Relaxed structures from a DFT study of an adlayer of CN on Si-terminated tetragonal WSi2(112)

They can include metastable forms and reference structures, such as a clean host or a free molecule. Learned potentials proposed many of the starting structures, and made any amorphous part.

A slab (C14N14Si60W24), relaxed in rev-vdW-DF2 with the first 48 atoms held:
112
Lattice="12.8777 0 0 -3.2607 9.6582 0 0 0 25" pbc="T T F"
Si 3.079 3.092 6
Si 9.518 3.092 6
Si -0.154 6.311 6
Si 6.285 6.311 6
Si 3.051 9.531 6
Si 9.49 9.531 6
Si 5.51 2.3 6.67
Si 11.949 2.3 6.67
Si 2.276 5.519 6.67
Si 8.715 5.519 6.67
Si -0.957 8.739 6.67
Si 5.482 8.739 6.67
W 1.479 1.485 7.322
W 7.918 1.485 7.322
W 4.685 4.705 7.322
W 11.124 4.705 7.322
W 1.451 7.924 7.322
W 7.89 7.924 7.322
Si 3.887 0.671 7.973
Si 10.326 0.671 7.973
Si 0.654 3.89 7.973
Si 7.093 3.89 7.973
Si 3.86 7.109 7.973
Si 10.299 7.109 7.973
Si 3.085 3.098 8.643
Si 9.524 3.098 8.643
Si -0.148 6.317 8.643
Si 6.29 6.317 8.643
Si 3.057 9.537 8.643
Si 9.496 9.537 8.643
W 5.493 2.283 9.294
W 11.932 2.283 9.294
W 2.26 5.503 9.294
W 8.699 5.503 9.294
W -0.973 8.722 9.294
W 5.465 8.722 9.294
Si 1.462 1.468 9.946
Si 7.901 1.468 9.946
Si 4.668 4.688 9.946
Si 11.107 4.688 9.946
Si 1.435 7.907 9.946
Si 7.874 7.907 9.946
Si 3.893 0.676 10.616
Si 10.332 0.676 10.616
Si 0.66 3.896 10.616
Si 7.099 3.896 10.616
Si 3.866 7.115 10.616
Si 10.304 7.115 10.616
W 6.258 6.34 11.228
W 9.479 9.524 11.244
W 3.076 3.092 11.306
W 9.54 3.078 11.37
W -0.175 6.345 11.358
W 3.065 9.531 11.373
Si 5.709 2.233 11.844
Si 8.575 5.557 11.826
Si 2.265 5.489 11.889
Si 5.509 8.713 11.928
Si 11.987 2.217 12.013
Si -1.067 8.737 12.031
Si 4.609 4.837 12.51
Si 7.98 7.913 12.517
Si 8.089 1.476 12.629
Si 11.293 4.605 12.577
Si 1.466 1.419 12.729
Si 1.422 7.876 12.779
W 3.984 0.785 13.066
W 3.878 7.119 13.148
C 4.435 3.009 13.186
W 0.724 3.953 13.21
W 6.946 3.977 13.168
W 10.207 6.87 13.262
W 10.452 0.575 13.377
Si 9.35 4.168 13.834
Si -0.243 6.182 13.987
Si 3.337 9.374 14.013
N 7.41 1.285 14.28
Si 5.802 5.997 14.4
N 3.889 2.51 14.45
Si 2.17 5.764 14.505
C 0.864 9.032 14.538
C 6.763 2.39 14.623
Si 8.164 6.038 14.616
Si 5.652 8.432 14.571
C 1.27 1.072 14.716
C 9.947 2.038 14.657
Si -0.344 2.098 14.654
N 5.167 0.254 14.835
Si 2.139 2.775 14.947
C 7.884 9.38 15.034
N 9.698 3.078 15.222
Si 9.767 8.294 15.16
Si -0.536 8.238 15.321
N -1.854 9.458 15.343
Si 5.184 2.075 15.677
C 5.395 4.922 15.918
N 8.323 8.809 16.033
C 2.222 6.186 16.294
C 12.082 2.288 16.439
N 5.165 3.857 16.358
C 8.286 5.722 16.431
C 5.313 8.693 16.364
C 2.281 3.135 16.747
C -0.697 7.444 16.959
C 4.695 1.243 17.233
N 2.39 6.684 17.338
N 4.984 8.977 17.447
N 11.877 2.363 17.584
N 8.347 5.513 17.578
N 2.313 3.345 17.893
N -0.991 6.841 17.914
N 4.335 0.527 18.078

A slab (C14N14Si60W24), relaxed in rev-vdW-DF2 with the first 48 atoms held:
112
Lattice="12.8777 0 0 -3.2607 9.6582 0 0 0 25" pbc="T T F"
Si 3.079 3.092 6
Si 9.518 3.092 6
Si -0.154 6.311 6
Si 6.285 6.311 6
Si 3.051 9.531 6
Si 9.49 9.531 6
Si 5.51 2.3 6.67
Si 11.949 2.3 6.67
Si 2.276 5.519 6.67
Si 8.715 5.519 6.67
Si -0.957 8.739 6.67
Si 5.482 8.739 6.67
W 1.479 1.485 7.322
W 7.918 1.485 7.322
W 4.685 4.705 7.322
W 11.124 4.705 7.322
W 1.451 7.924 7.322
W 7.89 7.924 7.322
Si 3.887 0.671 7.973
Si 10.326 0.671 7.973
Si 0.654 3.89 7.973
Si 7.093 3.89 7.973
Si 3.86 7.109 7.973
Si 10.299 7.109 7.973
Si 3.085 3.098 8.643
Si 9.524 3.098 8.643
Si -0.148 6.317 8.643
Si 6.29 6.317 8.643
Si 3.057 9.537 8.643
Si 9.496 9.537 8.643
W 5.493 2.283 9.294
W 11.932 2.283 9.294
W 2.26 5.503 9.294
W 8.699 5.503 9.294
W -0.973 8.722 9.294
W 5.465 8.722 9.294
Si 1.462 1.468 9.946
Si 7.901 1.468 9.946
Si 4.668 4.688 9.946
Si 11.107 4.688 9.946
Si 1.435 7.907 9.946
Si 7.874 7.907 9.946
Si 3.893 0.676 10.616
Si 10.332 0.676 10.616
Si 0.66 3.896 10.616
Si 7.099 3.896 10.616
Si 3.866 7.115 10.616
Si 10.304 7.115 10.616
W 9.49 9.521 11.242
W 3.055 3.087 11.327
W 9.52 3.082 11.312
W 6.265 6.28 11.287
W -0.171 6.353 11.341
W 3.043 9.534 11.282
Si 5.705 2.218 11.881
Si 2.273 5.485 11.896
Si 5.496 8.738 11.912
Si 11.994 2.264 11.957
Si 8.624 5.482 11.961
Si -1.076 8.789 12.044
Si 11.231 4.638 12.501
Si 4.574 4.809 12.621
Si 1.458 7.941 12.551
Si 7.956 7.878 12.564
Si 8.012 1.35 12.659
Si 1.44 1.482 12.715
W 3.93 0.753 13.087
W 3.87 7.146 13.115
W 10.454 0.633 13.201
C 4.36 2.991 13.219
W 10.316 7.003 13.248
W 7.019 3.873 13.323
W 0.674 4.049 13.29
Si 9.484 2.942 13.904
Si 6.173 6.256 13.867
Si -0.075 6.463 13.909
C 10.324 4.702 14.189
N 7.212 1.058 14.295
Si 3.152 9.135 14.261
Si -0.659 2.086 14.548
N 3.82 2.498 14.518
Si 2.209 5.929 14.532
Si 5.863 8.495 14.531
C 6.641 2.219 14.632
Si 8.967 8.914 14.595
C 0.403 9.123 14.644
C 1.03 1.232 14.665
N 9.691 5.638 14.777
N 4.903 0.058 15.041
Si 2.052 2.786 14.981
C -0.185 4.598 15.142
Si -1.165 8.343 15.232
N -2.395 9.617 15.215
Si 8.072 5.097 15.403
Si 5.071 1.79 15.577
C 8.349 7.764 16.011
N -0.576 4.979 16.195
C 11.643 2.083 16.308
C 2.247 6.218 16.345
N 7.914 6.709 16.318
C 5.281 8.715 16.274
C 2.109 3.093 16.791
C 8.253 3.94 16.818
C -1.163 7.761 16.968
N 4.774 9.009 17.285
N 11.258 1.825 17.38
C 4.963 1.991 17.366
N 2.372 6.633 17.43
N 8.236 3.065 17.588
N 1.987 3.198 17.945
N -1.31 7.539 18.102
N 5.058 2.066 18.524

A slab (C14N14Si60W24), relaxed in rev-vdW-DF2 with the first 48 atoms held:
112
Lattice="12.8777 0 0 -3.2607 9.6582 0 0 0 25" pbc="T T F"
Si 3.079 3.092 6
Si 9.518 3.092 6
Si -0.154 6.311 6
Si 6.285 6.311 6
Si 3.051 9.531 6
Si 9.49 9.531 6
Si 5.51 2.3 6.67
Si 11.949 2.3 6.67
Si 2.276 5.519 6.67
Si 8.715 5.519 6.67
Si -0.957 8.739 6.67
Si 5.482 8.739 6.67
W 1.479 1.485 7.322
W 7.918 1.485 7.322
W 4.685 4.705 7.322
W 11.124 4.705 7.322
W 1.451 7.924 7.322
W 7.89 7.924 7.322
Si 3.887 0.671 7.973
Si 10.326 0.671 7.973
Si 0.654 3.89 7.973
Si 7.093 3.89 7.973
Si 3.86 7.109 7.973
Si 10.299 7.109 7.973
Si 3.085 3.098 8.643
Si 9.524 3.098 8.643
Si -0.148 6.317 8.643
Si 6.29 6.317 8.643
Si 3.057 9.537 8.643
Si 9.496 9.537 8.643
W 5.493 2.283 9.294
W 11.932 2.283 9.294
W 2.26 5.503 9.294
W 8.699 5.503 9.294
W -0.973 8.722 9.294
W 5.465 8.722 9.294
Si 1.462 1.468 9.946
Si 7.901 1.468 9.946
Si 4.668 4.688 9.946
Si 11.107 4.688 9.946
Si 1.435 7.907 9.946
Si 7.874 7.907 9.946
Si 3.893 0.676 10.616
Si 10.332 0.676 10.616
Si 0.66 3.896 10.616
Si 7.099 3.896 10.616
Si 3.866 7.115 10.616
Si 10.304 7.115 10.616
W 3.051 3.096 11.326
W -0.153 6.329 11.317
W 6.252 6.307 11.258
W 3.063 9.527 11.287
W 9.492 9.531 11.322
W 9.531 3.058 11.441
Si 5.688 2.197 11.855
Si 2.279 5.499 11.887
Si 8.588 5.498 11.95
Si 5.478 8.707 11.919
Si 11.98 2.267 11.956
Si -1.011 8.786 11.981
Si 4.582 4.834 12.53
Si 7.906 7.806 12.517
Si 1.472 7.938 12.543
Si 11.21 4.672 12.585
Si 8.005 1.365 12.65
Si 1.491 1.454 12.725
W 3.951 0.736 13.09
W 10.354 7.034 13.142
C 4.401 2.982 13.196
W 3.866 7.149 13.162
W 10.491 0.518 13.322
W 6.918 3.936 13.265
W 0.666 4.069 13.301
Si -0.073 6.511 13.831
Si 9.219 3.516 13.978
Si 9.308 9.022 14.084
Si 3.146 9.205 14.227
N 7.211 1.124 14.281
C 10.234 5.116 14.3
Si 5.729 5.994 14.437
Si -0.584 2.004 14.482
N 3.827 2.456 14.456
C 6.646 2.276 14.63
Si 2.144 5.962 14.559
Si 5.801 8.412 14.557
C 1.107 1.251 14.708
C 0.462 9.163 14.719
C 9.798 1.591 14.871
N 4.927 0.11 14.991
Si 2.108 2.816 14.967
N 9.641 6.079 14.972
C -0.338 3.876 15.056
Si 7.928 5.508 15.126
Si -1.094 8.339 15.21
N -2.328 9.595 15.235
N 9.361 2.527 15.514
Si 5.089 2.069 15.74
N -0.915 3.22 15.915
C 5.177 4.909 15.905
N 4.973 3.834 16.336
C 5.359 8.723 16.326
C 2.157 6.227 16.376
C 2.203 3.102 16.785
C -1.132 7.364 16.763
C 7.842 5.124 16.918
C 4.822 1.294 17.371
N 5.04 9.03 17.407
N 2.298 6.567 17.485
N -1.201 6.601 17.642
N 2.13 3.167 17.946
N 7.808 4.884 18.058
N 4.668 0.68 18.348

A slab (C14N14Si60W24), relaxed in rev-vdW-DF2 with the first 48 atoms held:
112
Lattice="12.8777 0 0 -3.2607 9.6582 0 0 0 25" pbc="T T F"
Si 3.079 3.092 6
Si 9.518 3.092 6
Si -0.154 6.311 6
Si 6.285 6.311 6
Si 3.051 9.531 6
Si 9.49 9.531 6
Si 5.51 2.3 6.67
Si 11.949 2.3 6.67
Si 2.276 5.519 6.67
Si 8.715 5.519 6.67
Si -0.957 8.739 6.67
Si 5.482 8.739 6.67
W 1.479 1.485 7.322
W 7.918 1.485 7.322
W 4.685 4.705 7.322
W 11.124 4.705 7.322
W 1.451 7.924 7.322
W 7.89 7.924 7.322
Si 3.887 0.671 7.973
Si 10.326 0.671 7.973
Si 0.654 3.89 7.973
Si 7.093 3.89 7.973
Si 3.86 7.109 7.973
Si 10.299 7.109 7.973
Si 3.085 3.098 8.643
Si 9.524 3.098 8.643
Si -0.148 6.317 8.643
Si 6.29 6.317 8.643
Si 3.057 9.537 8.643
Si 9.496 9.537 8.643
W 5.493 2.283 9.294
W 11.932 2.283 9.294
W 2.26 5.503 9.294
W 8.699 5.503 9.294
W -0.973 8.722 9.294
W 5.465 8.722 9.294
Si 1.462 1.468 9.946
Si 7.901 1.468 9.946
Si 4.668 4.688 9.946
Si 11.107 4.688 9.946
Si 1.435 7.907 9.946
Si 7.874 7.907 9.946
Si 3.893 0.676 10.616
Si 10.332 0.676 10.616
Si 0.66 3.896 10.616
Si 7.099 3.896 10.616
Si 3.866 7.115 10.616
Si 10.304 7.115 10.616
W 3.063 9.502 11.237
W 3.068 3.092 11.329
W 9.52 3.079 11.323
W -0.183 6.326 11.303
W 6.262 6.325 11.25
W 9.497 9.539 11.253
Si 5.726 2.148 11.858
Si 2.265 5.491 11.9
Si 8.585 5.536 11.862
Si 11.967 2.283 11.991
Si 5.472 8.745 12.033
Si -1.05 8.741 12.053
Si 11.174 4.647 12.543
Si 1.473 7.938 12.532
Si 7.927 7.893 12.465
Si 4.607 4.838 12.557
Si 8.05 1.414 12.708
Si 1.497 1.491 12.665
W 3.973 0.711 13.118
W 6.951 3.875 13.145
W 3.871 7.148 13.145
C 4.488 2.986 13.176
W 10.53 0.656 13.296
W 0.65 4.066 13.318
W 10.201 6.983 13.271
Si -0.193 6.446 13.865
Si 9.235 4.47 13.963
Si 6.147 6.128 14.217
N 7.258 1.141 14.342
Si 9.21 9.052 14.427
N 3.956 2.518 14.478
Si 2.138 5.996 14.51
Si 3.325 9.149 14.513
C 1.257 1.221 14.638
Si -0.436 2.073 14.596
C 9.997 2.15 14.557
C 6.746 2.336 14.634
C 0.508 9.103 14.781
Si 2.192 2.825 14.929
C 6.938 8.927 14.95
N 1.71 9.553 14.986
N 9.739 3.18 15.13
C -0.332 4.614 15.1
Si 8.363 6.688 15.16
N -2.184 9.603 15.192
Si -1.06 8.262 15.331
Si 5.262 8.074 15.368
N 8.005 8.421 15.599
C 5.592 5.076 15.667
Si 5.236 2.487 15.771
N -0.846 5.032 16.083
N 5.251 4.152 16.344
C 2.135 6.32 16.323
C 12.047 2.009 16.409
C 2.325 3.155 16.738
C 8.5 5.671 16.692
C -1.132 7.733 17.075
C 4.964 1.445 17.238
N 2.319 6.765 17.388
N 11.827 1.76 17.526
N 8.459 4.919 17.583
N 2.365 3.336 17.889
N 4.907 0.739 18.162
N -1.286 7.544 18.214

A slab (C16N16Si60W24), relaxed in rev-vdW-DF2 with the first 48 atoms held:
116
Lattice="12.8777 0 0 -3.2607 9.6582 0 0 0 25" pbc="T T F"
Si 3.079 3.092 6
Si 9.518 3.092 6
Si -0.154 6.311 6
Si 6.285 6.311 6
Si 3.051 9.531 6
Si 9.49 9.531 6
Si 5.51 2.3 6.67
Si 11.949 2.3 6.67
Si 2.276 5.519 6.67
Si 8.715 5.519 6.67
Si -0.957 8.739 6.67
Si 5.482 8.739 6.67
W 1.479 1.485 7.322
W 7.918 1.485 7.322
W 4.685 4.705 7.322
W 11.124 4.705 7.322
W 1.451 7.924 7.322
W 7.89 7.924 7.322
Si 3.887 0.671 7.973
Si 10.326 0.671 7.973
Si 0.654 3.89 7.973
Si 7.093 3.89 7.973
Si 3.86 7.109 7.973
Si 10.299 7.109 7.973
Si 3.085 3.098 8.643
Si 9.524 3.098 8.643
Si -0.148 6.317 8.643
Si 6.29 6.317 8.643
Si 3.057 9.537 8.643
Si 9.496 9.537 8.643
W 5.493 2.283 9.294
W 11.932 2.283 9.294
W 2.26 5.503 9.294
W 8.699 5.503 9.294
W -0.973 8.722 9.294
W 5.465 8.722 9.294
Si 1.462 1.468 9.946
Si 7.901 1.468 9.946
Si 4.668 4.688 9.946
Si 11.107 4.688 9.946
Si 1.435 7.907 9.946
Si 7.874 7.907 9.946
Si 3.893 0.676 10.616
Si 10.332 0.676 10.616
Si 0.66 3.896 10.616
Si 7.099 3.896 10.616
Si 3.866 7.115 10.616
Si 10.304 7.115 10.616
W 9.482 9.525 11.178
W 3.045 3.104 11.318
W -0.138 6.326 11.313
W 6.251 6.327 11.257
W 3.074 9.493 11.329
W 9.531 3.065 11.396
Si 5.732 2.192 11.841
Si 2.243 5.451 11.942
Si -1.009 8.796 11.939
Si 11.916 2.248 11.984
Si 8.629 5.527 12.048
Si 5.488 8.69 11.961
Si 8.012 7.875 12.513
Si 1.427 1.43 12.557
Si 11.076 4.739 12.623
Si 4.614 4.886 12.619
Si 1.482 7.92 12.577
Si 8.096 1.386 12.679
W 3.955 0.781 13.055
W 6.924 3.907 13.141
C 4.396 3.019 13.162
W 10.514 0.477 13.259
W 10.394 7.224 13.251
W 0.558 3.954 13.358
W 3.811 7.13 13.387
Si -0.067 6.439 13.812
Si 9.097 3.824 14.181
Si 3.151 9.335 14.153
N 7.296 1.171 14.301
C 1.107 0.95 14.373
N 3.838 2.497 14.412
Si -0.538 1.841 14.516
Si 6.086 5.944 14.463
C 6.688 2.336 14.559
Si 2.076 5.666 14.589
Si 5.965 8.287 14.579
Si 8.844 8.734 14.737
C 0.519 9.223 14.665
C 9.826 1.621 14.762
N -2.288 9.224 14.796
N 4.952 0.239 14.931
Si 2.064 2.52 14.879
C -0.546 4.422 14.979
Si 10.079 5.655 15.238
Si -0.894 8.246 15.255
N 9.426 2.542 15.429
C 3.349 7.506 15.413
Si 5.163 2.13 15.709
N -1.292 4.868 15.827
C 5.374 4.947 15.931
N 5.023 3.884 16.293
C 5.654 8.907 16.286
C 12.106 1.949 16.353
C 2.005 5.283 16.386
N 3.013 7.795 16.512
C 8.57 8.356 16.51
C 8.877 5.461 16.627
C 2.349 2.195 16.675
C -0.92 7.676 16.978
N 7.965 5.133 17.276
N 5.521 9.508 17.277
C 5.495 1.42 17.356
N 12.038 1.974 17.516
N 1.858 4.949 17.495
N 2.579 1.635 17.673
N 8.549 8.225 17.668
N -0.922 7.295 18.079
N 5.827 0.949 18.368

A slab (C16N16Si60W24), relaxed in rev-vdW-DF2 with the first 48 atoms held:
116
Lattice="12.8777 0 0 -3.2607 9.6582 0 0 0 25" pbc="T T F"
Si 3.079 3.092 6
Si 9.518 3.092 6
Si -0.154 6.311 6
Si 6.285 6.311 6
Si 3.051 9.531 6
Si 9.49 9.531 6
Si 5.51 2.3 6.67
Si 11.949 2.3 6.67
Si 2.276 5.519 6.67
Si 8.715 5.519 6.67
Si -0.957 8.739 6.67
Si 5.482 8.739 6.67
W 1.479 1.485 7.322
W 7.918 1.485 7.322
W 4.685 4.705 7.322
W 11.124 4.705 7.322
W 1.451 7.924 7.322
W 7.89 7.924 7.322
Si 3.887 0.671 7.973
Si 10.326 0.671 7.973
Si 0.654 3.89 7.973
Si 7.093 3.89 7.973
Si 3.86 7.109 7.973
Si 10.299 7.109 7.973
Si 3.085 3.098 8.643
Si 9.524 3.098 8.643
Si -0.148 6.317 8.643
Si 6.29 6.317 8.643
Si 3.057 9.537 8.643
Si 9.496 9.537 8.643
W 5.493 2.283 9.294
W 11.932 2.283 9.294
W 2.26 5.503 9.294
W 8.699 5.503 9.294
W -0.973 8.722 9.294
W 5.465 8.722 9.294
Si 1.462 1.468 9.946
Si 7.901 1.468 9.946
Si 4.668 4.688 9.946
Si 11.107 4.688 9.946
Si 1.435 7.907 9.946
Si 7.874 7.907 9.946
Si 3.893 0.676 10.616
Si 10.332 0.676 10.616
Si 0.66 3.896 10.616
Si 7.099 3.896 10.616
Si 3.866 7.115 10.616
Si 10.304 7.115 10.616
W 3.079 3.086 11.211
W 9.518 3.086 11.211
W -0.152 6.315 11.209
W 6.287 6.315 11.209
W 3.051 9.517 11.425
W 9.49 9.517 11.425
Si 2.229 5.482 11.913
Si 8.668 5.482 11.913
Si 5.478 2.282 12.011
Si 11.917 2.282 12.011
Si -0.977 8.674 11.974
Si 5.462 8.674 11.974
Si 4.74 4.691 12.402
Si 11.179 4.691 12.402
Si 1.487 1.676 12.559
Si 7.926 1.676 12.559
Si 1.396 7.791 12.69
Si 7.835 7.791 12.69
W 3.91 0.761 13.227
W 10.349 0.761 13.227
W 0.594 4.038 13.239
W 7.033 4.038 13.239
W 3.943 6.962 13.253
W 10.382 6.962 13.253
Si 3.173 9.222 14.126
Si 9.612 9.222 14.126
C 2.266 1.122 14.38
C 8.705 1.122 14.38
C 0.701 8.517 14.357
C 7.14 8.517 14.357
C 3.812 5.051 14.522
C 10.251 5.051 14.521
Si 2.032 5.782 14.521
Si 8.471 5.782 14.521
Si 5.295 2.699 14.586
Si 11.734 2.699 14.586
N 3.772 3.7 14.702
N 10.211 3.7 14.702
Si -0.774 5.608 14.714
Si 5.664 5.608 14.714
Si 2.125 2.962 14.943
Si 8.564 2.962 14.943
N 1.608 9.359 14.927
N 8.047 9.359 14.927
N 1.403 0.216 14.964
N 7.841 0.216 14.964
Si -1.026 8.245 15.073
Si 5.413 8.245 15.073
C 1.956 6.472 16.221
C 8.395 6.472 16.221
C 5.491 2.04 16.287
C 11.929 2.04 16.287
C -0.741 5.367 16.538
C 5.698 5.367 16.538
C 2.051 2.976 16.772
C 8.49 2.976 16.772
C -1.03 8.156 16.899
C 5.41 8.156 16.899
N 5.614 1.57 17.347
N 12.053 1.57 17.347
N 2.086 7.006 17.252
N 8.525 7.006 17.252
N -0.818 4.939 17.622
N 5.621 4.939 17.622
N 2.129 3.084 17.93
N 8.568 3.083 17.93
N -1.054 8.332 18.051
N 5.385 8.333 18.051

A slab (C16N16Si60W24), relaxed in rev-vdW-DF2 with the first 48 atoms held:
116
Lattice="12.8777 0 0 -3.2607 9.6582 0 0 0 25" pbc="T T F"
Si 3.079 3.092 6
Si 9.518 3.092 6
Si -0.154 6.311 6
Si 6.285 6.311 6
Si 3.051 9.531 6
Si 9.49 9.531 6
Si 5.51 2.3 6.67
Si 11.949 2.3 6.67
Si 2.276 5.519 6.67
Si 8.715 5.519 6.67
Si -0.957 8.739 6.67
Si 5.482 8.739 6.67
W 1.479 1.485 7.322
W 7.918 1.485 7.322
W 4.685 4.705 7.322
W 11.124 4.705 7.322
W 1.451 7.924 7.322
W 7.89 7.924 7.322
Si 3.887 0.671 7.973
Si 10.326 0.671 7.973
Si 0.654 3.89 7.973
Si 7.093 3.89 7.973
Si 3.86 7.109 7.973
Si 10.299 7.109 7.973
Si 3.085 3.098 8.643
Si 9.524 3.098 8.643
Si -0.148 6.317 8.643
Si 6.29 6.317 8.643
Si 3.057 9.537 8.643
Si 9.496 9.537 8.643
W 5.493 2.283 9.294
W 11.932 2.283 9.294
W 2.26 5.503 9.294
W 8.699 5.503 9.294
W -0.973 8.722 9.294
W 5.465 8.722 9.294
Si 1.462 1.468 9.946
Si 7.901 1.468 9.946
Si 4.668 4.688 9.946
Si 11.107 4.688 9.946
Si 1.435 7.907 9.946
Si 7.874 7.907 9.946
Si 3.893 0.676 10.616
Si 10.332 0.676 10.616
Si 0.66 3.896 10.616
Si 7.099 3.896 10.616
Si 3.866 7.115 10.616
Si 10.304 7.115 10.616
W 6.271 6.305 11.243
W 9.476 9.551 11.177
W 3.032 3.093 11.336
W -0.142 6.312 11.261
W 9.562 3.074 11.448
W 3.051 9.509 11.368
Si 5.725 2.204 11.884
Si 2.207 5.476 11.931
Si -1.021 8.713 11.948
Si 5.503 8.698 11.916
Si 11.956 2.259 12.013
Si 8.633 5.539 11.951
Si 4.611 4.821 12.527
Si 7.963 7.897 12.468
Si 1.465 1.391 12.555
Si 11.218 4.778 12.578
Si 8.1 1.399 12.659
Si 1.346 7.825 12.768
W 3.936 0.741 13.053
W 3.902 7.118 13.148
W 10.213 7.154 13.119
C 4.383 2.97 13.165
W 10.514 0.482 13.292
W 6.989 3.957 13.258
W 0.655 4.067 13.572
Si 9.366 3.79 14.013
Si 3.247 9.283 14.064
N 7.334 1.177 14.286
C 1.247 0.882 14.423
N 3.876 2.419 14.431
C 0.715 8.805 14.431
Si -0.434 1.796 14.531
Si 2.259 5.848 14.523
Si 5.705 5.975 14.492
C 6.709 2.309 14.613
C 10.337 5.399 14.579
Si 5.749 8.438 14.556
Si 8.941 8.777 14.703
N 5.006 0.066 14.834
C 9.927 1.674 14.784
N -2.168 9.131 14.804
Si 2.134 2.503 14.925
N 9.408 6.397 14.943
Si -0.813 5.822 15.02
Si 7.874 5.559 15.161
N 9.611 2.668 15.402
Si -0.754 8.186 15.386
C 0.129 4.208 15.544
Si 5.155 1.99 15.691
C 5.149 4.853 15.921
N 4.969 3.766 16.325
C 2.179 6.315 16.307
C 5.252 8.751 16.303
C 12.175 1.708 16.37
C 8.386 8.295 16.399
N -0.349 4.697 16.546
C 2.304 2.675 16.752
C 7.911 4.895 16.864
C -0.684 8.5 17.187
C 5.141 1.24 17.346
N 4.812 9.056 17.342
N 2.211 6.744 17.394
N 7.977 7.93 17.429
N 12.072 1.527 17.518
N 2.354 2.852 17.903
N 7.951 4.361 17.899
N -0.828 8.663 18.332
N 5.238 0.73 18.388

A slab (C18N18Si60W24), relaxed in rev-vdW-DF2 with the first 48 atoms held:
120
Lattice="12.8777 0 0 -3.2607 9.6582 0 0 0 25" pbc="T T F"
Si 3.079 3.092 6
Si 9.518 3.092 6
Si -0.154 6.311 6
Si 6.285 6.311 6
Si 3.051 9.531 6
Si 9.49 9.531 6
Si 5.51 2.3 6.67
Si 11.949 2.3 6.67
Si 2.276 5.519 6.67
Si 8.715 5.519 6.67
Si -0.957 8.739 6.67
Si 5.482 8.739 6.67
W 1.479 1.485 7.322
W 7.918 1.485 7.322
W 4.685 4.705 7.322
W 11.124 4.705 7.322
W 1.451 7.924 7.322
W 7.89 7.924 7.322
Si 3.887 0.671 7.973
Si 10.326 0.671 7.973
Si 0.654 3.89 7.973
Si 7.093 3.89 7.973
Si 3.86 7.109 7.973
Si 10.299 7.109 7.973
Si 3.085 3.098 8.643
Si 9.524 3.098 8.643
Si -0.148 6.317 8.643
Si 6.29 6.317 8.643
Si 3.057 9.537 8.643
Si 9.496 9.537 8.643
W 5.493 2.283 9.294
W 11.932 2.283 9.294
W 2.26 5.503 9.294
W 8.699 5.503 9.294
W -0.973 8.722 9.294
W 5.465 8.722 9.294
Si 1.462 1.468 9.946
Si 7.901 1.468 9.946
Si 4.668 4.688 9.946
Si 11.107 4.688 9.946
Si 1.435 7.907 9.946
Si 7.874 7.907 9.946
Si 3.893 0.676 10.616
Si 10.332 0.676 10.616
Si 0.66 3.896 10.616
Si 7.099 3.896 10.616
Si 3.866 7.115 10.616
Si 10.304 7.115 10.616
W 3.075 3.071 11.239
W 9.514 3.071 11.239
W -0.147 6.329 11.222
W 6.292 6.329 11.222
W 3.039 9.523 11.24
W 9.478 9.523 11.24
Si 2.243 5.494 11.937
Si 8.681 5.495 11.937
Si 5.498 2.279 11.986
Si 11.937 2.279 11.987
Si -1.015 8.671 11.988
Si 5.424 8.671 11.988
Si 4.761 4.712 12.433
Si 11.199 4.712 12.433
Si 1.382 1.618 12.594
Si 7.821 1.618 12.594
Si 1.571 7.838 12.622
Si 8.01 7.838 12.622
W 3.975 0.748 13.247
W 10.414 0.748 13.247
W 0.63 4.043 13.25
W 7.069 4.043 13.25
W 3.919 6.968 13.324
W 10.358 6.968 13.323
C 2.122 0.869 14.183
C 8.56 0.868 14.182
C 0.821 8.489 14.204
C 7.26 8.489 14.204
Si 5.358 2.672 14.544
Si 11.797 2.672 14.544
C 3.892 5.008 14.467
C 10.331 5.009 14.466
Si 2.089 5.698 14.567
Si 8.527 5.698 14.566
N 3.843 3.66 14.702
N 10.282 3.661 14.702
Si 2.221 2.818 14.831
Si 8.661 2.819 14.831
N 1.687 9.47 14.756
N 8.126 9.47 14.757
Si -0.721 5.56 14.87
Si 5.717 5.559 14.87
N -1.693 9.555 14.975
N 4.746 9.555 14.974
Si -0.629 8.084 15.227
Si 5.81 8.084 15.226
Si 3.2 8.732 15.164
Si 9.639 8.732 15.164
C 5.627 2.025 16.239
C 12.066 2.026 16.238
C 1.947 5.731 16.392
C 8.386 5.727 16.392
C 2.262 2.463 16.63
C 8.701 2.46 16.63
C -0.977 5.289 16.674
C 5.461 5.288 16.674
C 3.262 8.335 16.946
C 9.7 8.333 16.946
C -0.106 8.19 16.972
C 6.331 8.186 16.971
N 5.81 1.6 17.309
N 12.254 1.6 17.308
N 1.867 5.502 17.535
N 8.307 5.495 17.534
N 2.46 2.165 17.74
N 8.895 2.16 17.739
N -1.324 5.025 17.757
N 5.114 5.025 17.757
N 0.308 8.433 18.033
N 6.747 8.422 18.033
N 3.468 8.07 18.062
N 9.905 8.066 18.061
